Relaxed crystal structures

Ra2TiSnO6 (Fm-3m), relaxed in r2SCAN:
{"group": "Fm-3m", "cell": {"a": 8.228}, "sites": [["Ra", "8c", 0.25, 0.25, 0.25], ["Ti", "4a", 0, 0, 0], ["Sn", "4b", 0.5, 0.5, 0.5], ["O", "24e", 0.2439, 0, 0]]}

Ba2TiSnO6 (R-3m), relaxed in r2SCAN:
{"group": "R-3m", "cell": {"a": 5.744, "c": 28.158}, "sites": [["Ba", "3a", 0, 0, 0], ["Ba", "3b", 0, 0, 0.5], ["Ba", "6c", 0, 0, 0.2484], ["Ti", "6c", 0, 0, 0.126], ["Sn", "6c", 0, 0, 0.3763], ["O", "9d", 0.5, 0, 0.5], ["O", "9e", 0.5, 0, 0], ["O", "18h", 0.1624, 0.8376, 0.0854]]}

Ra2TiSnO6 (P63mc), relaxed in r2SCAN:
{"group": "P6_3mc", "cell": {"a": 5.935, "c": 9.801}, "sites": [["Ra", "2a", 0, 0, 0], ["Ra", "2b", "1/3", "2/3", 0.2314], ["Ti", "2b", "1/3", "2/3", 0.5901], ["Sn", "2b", "1/3", "2/3", 0.8693], ["O", "6c", 0.1858, 0.8142, 0.7215], ["O", "6c", 0.4964, 0.5036, 0.4813]]}

Ba2TiSnO6 (P4mm), relaxed in r2SCAN:
{"group": "P4mm", "cell": {"a": 5.723, "c": 4.141}, "sites": [["Ba", "2c", 0.5, 0, 0.5], ["Ti", "1a", 0, 0, 0.0289], ["Sn", "1b", 0.5, 0.5, 0.9918], ["O", "4d", 0.2438, 0.2438, 0.9862], ["O", "1a", 0, 0, 0.466], ["O", "1b", 0.5, 0.5, 0.4903]]}
